Relaxed structures: Im-3 CoSb3(110) on F-43m YNiBi(110)

1 cell of CoSb3(110) on 2 of YNiBi(110), with [1-11] along [1-1-2]; the film is strained by +0.8% and +0.8% in the plane and −0.3% along its normal. The learned potential PET-MAD placed the film on the substrate, for up to three pairs of terminations. DFT then relaxed up to 6 Å on each side of the interface, with the rest of the substrate held and the rest of the film rigid, and the same atoms of each slab alone.

The interface (20 Bi, 16 Co, 20 Ni, 48 Sb and 20 Y atoms), relaxed in r2SCAN+rVV10:
124
Lattice="4.5449 6.4275 0 -4.5449 6.4275 0 0 0 60.48" pbc="T T F"
Bi -2.272 6.468 6.701
Bi 2.272 6.468 6.701
Y -2.275 9.633 6.872
Y 2.27 9.633 6.872
Ni -0.003 1.529 7.026
Ni -0.004 7.956 7.026
Bi -0.003 3.231 9.109
Ni -2.273 4.821 9.079
Ni 2.272 4.821 9.079
Y -0.001 6.426 9.089
Y 4.544 6.426 9.089
Bi -0.003 9.659 9.109
Ni 0 1.607 11.386
Y -2.272 3.214 11.386
Y 2.272 3.214 11.386
Bi -2.272 6.428 11.386
Bi 2.272 6.427 11.386
Ni 0 8.034 11.386
Y 0 0 13.658
Bi 0 3.214 13.658
Ni -2.272 4.821 13.658
Ni 2.272 4.821 13.658
Y 0 6.427 13.658
Bi 0 9.641 13.658
Ni 0 1.607 15.931
Y -2.272 3.214 15.931
Y 2.272 3.214 15.931
Bi -2.272 6.428 15.931
Bi 2.272 6.427 15.931
Ni 0 8.034 15.931
Y 0 0 18.203
Bi 0 3.214 18.203
Ni -2.272 4.821 18.203
Ni 2.272 4.821 18.203
Y 0 6.427 18.203
Bi 0 9.641 18.203
Ni 0 1.607 20.476
Y -2.272 3.214 20.476
Y 2.272 3.214 20.476
Bi -2.272 6.428 20.476
Bi 2.272 6.427 20.476
Ni 0 8.034 20.476
Ni -2.277 4.819 22.746
Ni 2.28 4.816 22.742
Y 0.006 6.414 22.741
Bi 0.006 9.635 22.71
Y -0.002 12.85 22.743
Bi -0.003 3.201 22.758
Ni 0.019 8.045 24.933
Ni -0.008 1.602 25.037
Bi -2.289 6.415 25.016
Bi 2.307 6.401 25.032
Y -2.222 9.606 25
Y 2.219 9.636 25.022
Bi 0.001 3.382 27.114
Y 0.023 6.587 27.239
Bi -0.007 9.683 27.33
Y 0.027 0.103 27.414
Ni 2.297 4.748 27.355
Ni -2.264 4.931 27.358
Co -2.401 8.948 28.724
Sb 2.074 6.151 29.447
Sb -1.957 6.456 29.457
Sb -0.047 2.305 29.951
Sb 1.552 9.798 30.732
Sb -1.393 9.759 30.826
Co -2.271 5.541 31.841
Co 2.349 5.504 31.849
Sb 0.042 0.213 31.915
Sb 0.03 4.551 31.93
Sb 1.482 7.679 32.849
Sb -1.395 7.643 32.902
Sb 0.035 2.43 33.937
Sb -3.02 4.472 33.996
Sb 3.083 4.478 34.021
Co -2.234 8.724 35.018
Co 2.307 8.725 35.016
Sb -3.005 6.537 36.026
Sb 3.067 6.535 36.024
Sb 0.033 8.673 36.126
Sb -1.405 3.367 37.139
Sb 1.478 3.373 37.138
Co -2.236 5.51 38.195
Co 2.309 5.51 38.196
Sb 0.038 6.631 38.151
Sb 0.034 10.819 38.24
Sb -3.068 7.654 39.248
Sb 3.139 7.648 39.253
Sb 0.039 8.775 40.262
Sb -1.464 4.483 40.363
Sb 1.552 4.486 40.366
Co -2.238 8.725 41.372
Co 2.31 8.724 41.374
Sb -1.478 6.535 42.38
Sb 1.539 6.537 42.382
Sb 0.033 2.246 42.482
Sb -1.405 9.794 43.495
Sb 1.478 9.8 43.494
Sb 0.038 0.204 44.506
Sb 0.034 4.392 44.596
Co -2.235 5.51 44.552
Co 2.309 5.51 44.551
Sb -1.405 7.648 45.608
Sb 1.477 7.654 45.604
Sb 0.039 2.347 46.618
Sb -2.993 4.486 46.722
Sb 3.081 4.483 46.719
Co -2.234 8.724 47.73
Co 2.307 8.725 47.728
Sb 3.084 6.531 48.735
Sb -3.007 6.544 48.755
Sb 0.037 8.664 48.844
Sb 1.46 3.399 49.807
Sb -1.433 3.388 49.86
Co -2.242 5.531 50.929
Co 2.31 5.466 50.916
Sb 0.056 6.598 50.876
Sb 0.045 10.753 51.013
Sb 3.148 7.622 51.906
Sb -3.056 7.793 51.914
Sb 1.497 4.333 53.021
Sb 0.059 8.647 53.015
Sb -1.412 4.528 53.079
Co 2.332 8.807 53.797

The strained slab of Im-3 CoSb3(110) alone (16 Co and 48 Sb atoms), relaxed in r2SCAN+rVV10:
64
Lattice="4.5449 6.4275 0 -4.5449 6.4275 0 0 0 38.4" pbc="T T F"
Co -2.177 8.613 6.767
Sb -1.439 6.441 7.434
Sb 0.104 2.379 7.532
Sb 1.576 6.679 7.54
Sb 1.486 9.604 8.657
Sb -1.379 9.806 8.665
Sb 0.061 0.229 9.524
Co -2.225 5.449 9.624
Sb 0.071 4.386 9.693
Co 2.326 5.533 9.665
Sb -1.422 7.592 10.711
Sb 1.465 7.59 10.776
Sb 0.059 2.325 11.715
Sb -3 4.462 11.829
Sb 3.103 4.466 11.845
Co -2.212 8.693 12.848
Co 2.33 8.694 12.845
Sb -2.983 6.506 13.855
Sb 3.09 6.504 13.853
Sb 0.056 8.643 13.955
Sb -1.382 3.336 14.968
Sb 1.5 3.342 14.967
Co -2.213 5.48 16.024
Co 2.332 5.48 16.025
Sb 0.061 6.601 15.98
Sb 0.056 10.789 16.07
Sb -3.045 7.623 17.078
Sb 3.162 7.617 17.082
Sb 0.062 8.744 18.091
Sb -1.441 4.452 18.193
Sb 1.575 4.455 18.195
Co -2.215 8.694 19.201
Co 2.333 8.693 19.203
Sb -1.455 6.504 20.209
Sb 1.562 6.506 20.211
Sb 0.056 2.215 20.311
Sb -1.382 9.764 21.324
Sb 1.5 9.77 21.323
Sb 0.061 0.173 22.336
Sb 0.056 4.361 22.425
Co -2.213 5.48 22.381
Co 2.332 5.48 22.38
Sb -1.383 7.617 23.438
Sb 1.5 7.623 23.433
Sb 0.062 2.317 24.447
Sb 3.104 4.452 24.548
Sb -2.97 4.455 24.551
Co -2.212 8.693 25.559
Co 2.33 8.694 25.557
Sb -2.984 6.513 26.584
Sb 3.107 6.501 26.564
Sb 0.06 8.633 26.673
Sb 1.482 3.368 27.636
Sb -1.411 3.357 27.69
Co 2.332 5.435 28.746
Sb 0.079 6.567 28.705
Co -2.219 5.5 28.758
Sb 0.068 10.722 28.842
Sb 3.171 7.591 29.735
Sb -3.033 7.763 29.743
Sb 0.081 8.616 30.844
Sb 1.519 4.303 30.85
Sb -1.389 4.497 30.909
Co 2.355 8.776 31.626

The interface (20 Bi, 16 Co, 20 Ni, 48 Sb and 20 Y atoms), relaxed in r2SCAN+rVV10:
124
Lattice="4.5449 6.4275 0 -4.5449 6.4275 0 0 0 60.48" pbc="T T F"
Bi -2.272 6.468 6.702
Bi 2.272 6.468 6.702
Y -2.275 9.633 6.873
Y 2.27 9.633 6.873
Ni -0.003 1.529 7.027
Ni -0.004 7.956 7.027
Bi -0.003 3.231 9.11
Ni -2.273 4.821 9.079
Ni 2.272 4.821 9.079
Y -0.001 6.426 9.089
Y 4.544 6.426 9.089
Bi -0.003 9.659 9.11
Ni 0 1.607 11.387
Y -2.272 3.214 11.387
Y 2.272 3.214 11.387
Bi -2.272 6.428 11.387
Bi 2.272 6.427 11.387
Ni 0 8.034 11.387
Y 0 0 13.659
Bi 0 3.214 13.659
Ni -2.272 4.821 13.659
Ni 2.272 4.821 13.659
Y 0 6.427 13.659
Bi 0 9.641 13.659
Ni 0 1.607 15.932
Y -2.272 3.214 15.932
Y 2.272 3.214 15.932
Bi -2.272 6.428 15.932
Bi 2.272 6.427 15.932
Ni 0 8.034 15.932
Y 0 0 18.204
Bi 0 3.214 18.204
Ni -2.272 4.821 18.204
Ni 2.272 4.821 18.204
Y 0 6.427 18.204
Bi 0 9.641 18.204
Ni 0 1.607 20.477
Y -2.272 3.214 20.477
Y 2.272 3.214 20.477
Bi -2.272 6.428 20.477
Bi 2.272 6.427 20.477
Ni 0 8.034 20.477
Bi 0.002 3.209 22.699
Ni -2.268 4.832 22.733
Ni 2.27 4.826 22.745
Y -0.001 6.426 22.749
Y -4.542 6.423 22.76
Bi -0.004 9.631 22.752
Ni 0.002 1.617 24.992
Y -2.203 3.2 24.952
Y 2.196 3.212 24.984
Bi -2.248 6.452 25.048
Ni -0.001 8.027 25.015
Bi 2.252 6.426 25.05
Bi 0.014 9.79 26.991
Ni -2.257 4.912 27.186
Bi -0.043 3.355 27.304
Ni 2.29 4.882 27.291
Y -0.013 0.248 27.38
Y 0.067 6.543 27.541
Co 2.164 9.364 28.689
Sb -2.803 5.207 29.593
Sb 3.02 5.173 29.641
Sb 0.001 8.977 29.934
Sb -3.029 8.172 30.7
Sb 3.115 8.207 30.66
Sb 0.02 6.269 30.777
Co 2.289 6.045 31.826
Co -2.251 6.043 31.857
Sb -1.494 3.812 32.777
Sb 1.51 3.814 32.766
Sb 0.022 12.434 32.916
Sb 1.463 7.096 33.941
Sb -1.419 7.093 33.951
Sb 0.023 10.36 34.928
Sb 0.019 1.693 35.018
Co -2.251 9.239 34.973
Co 2.295 9.239 34.974
Sb -1.421 4.949 36.03
Sb 1.462 4.955 36.026
Sb 0.024 12.503 37.04
Sb -1.479 8.211 37.141
Sb 1.537 8.214 37.144
Co 2.292 6.026 38.15
Co -2.25 6.025 38.152
Sb -1.493 10.264 39.157
Sb 1.524 10.266 39.159
Sb 0.018 5.974 39.259
Sb -3.082 7.101 40.272
Sb 3.125 7.096 40.272
Sb 0.023 3.932 41.284
Co -2.251 9.239 41.329
Co 2.294 9.239 41.328
Sb 0.019 8.12 41.374
Sb 3.124 4.949 42.386
Sb -3.083 4.955 42.382
Sb 0.024 6.076 43.396
Sb -3.008 8.214 43.5
Sb 3.066 8.211 43.497
Co -2.253 6.026 44.505
Co 2.295 6.025 44.507
Sb -1.493 3.836 45.513
Sb 1.524 3.838 45.515
Sb 0.018 12.402 45.615
Sb -1.42 7.096 46.628
Sb 1.462 7.101 46.627
Sb 0.023 10.36 47.64
Sb 0.019 1.693 47.73
Co -2.251 9.239 47.684
Co 2.295 9.239 47.685
Sb -1.424 4.951 48.697
Sb 1.47 4.959 48.706
Sb 0.017 12.475 49.759
Sb -1.47 8.238 49.877
Sb 1.519 8.254 49.904
Co -2.245 6.013 50.798
Co 2.279 6.033 50.846
Sb 0.004 5.55 51.73
Sb 1.501 10.312 51.948
Sb -1.477 10.324 51.95
Sb -3.095 7.045 52.886
Sb 3.158 7.084 52.974
Sb -0.238 3.428 53.606
Co -2.49 9.154 53.806

The strained slab of Im-3 CoSb3(110) alone (16 Co and 48 Sb atoms), relaxed in r2SCAN+rVV10:
64
Lattice="4.5449 6.4275 0 -4.5449 6.4275 0 0 0 38.4" pbc="T T F"
Co 2.184 9.35 6.712
Sb -0.105 8.67 6.927
Sb -2.879 5.093 7.52
Sb 3.335 4.943 7.556
Sb -3.024 8.167 8.531
Sb 3.087 8.164 8.576
Sb 0.037 6.57 8.886
Co 2.317 5.993 9.656
Co -2.217 6.063 9.733
Sb -1.483 3.804 10.626
Sb 1.53 3.778 10.601
Sb 0.049 12.437 10.767
Sb 1.492 7.081 11.819
Sb -1.405 7.094 11.851
Co -2.239 9.237 12.841
Co 2.306 9.237 12.842
Sb 0.035 10.358 12.796
Sb 0.03 1.691 12.886
Sb -1.409 4.947 13.898
Sb 1.474 4.953 13.894
Sb 0.036 12.501 14.908
Sb -1.467 8.209 15.009
Sb 1.549 8.212 15.012
Co -2.238 6.022 16.02
Co 2.304 6.024 16.018
Sb -1.481 10.261 17.026
Sb 1.536 10.264 17.027
Sb 0.03 5.972 17.128
Sb -3.071 7.099 18.14
Sb 3.137 7.093 18.141
Sb 0.035 3.93 19.152
Sb 0.03 8.118 19.242
Co -2.239 9.237 19.198
Co 2.305 9.237 19.197
Sb 3.136 4.947 20.254
Sb -3.071 4.953 20.25
Sb 0.036 6.074 21.264
Sb -2.996 8.212 21.368
Sb 3.078 8.209 21.365
Co -2.241 6.024 22.374
Co 2.307 6.022 22.376
Sb -1.481 3.834 23.381
Sb 1.536 3.836 23.383
Sb 0.03 12.4 23.483
Sb -1.408 7.093 24.496
Sb 1.474 7.099 24.496
Sb 0.035 10.358 25.508
Sb 0.03 1.691 25.598
Co -2.239 9.237 25.552
Co 2.306 9.237 25.553
Sb -1.413 4.949 26.566
Sb 1.482 4.957 26.575
Sb 0.029 12.472 27.627
Sb -1.459 8.236 27.746
Sb 1.531 8.252 27.772
Co -2.234 6.011 28.667
Co 2.291 6.031 28.715
Sb 0.016 5.548 29.598
Sb -1.465 10.322 29.818
Sb 1.513 10.31 29.817
Sb -3.083 7.043 30.754
Sb 3.17 7.082 30.842
Sb -0.226 3.425 31.474
Co -2.478 9.152 31.675
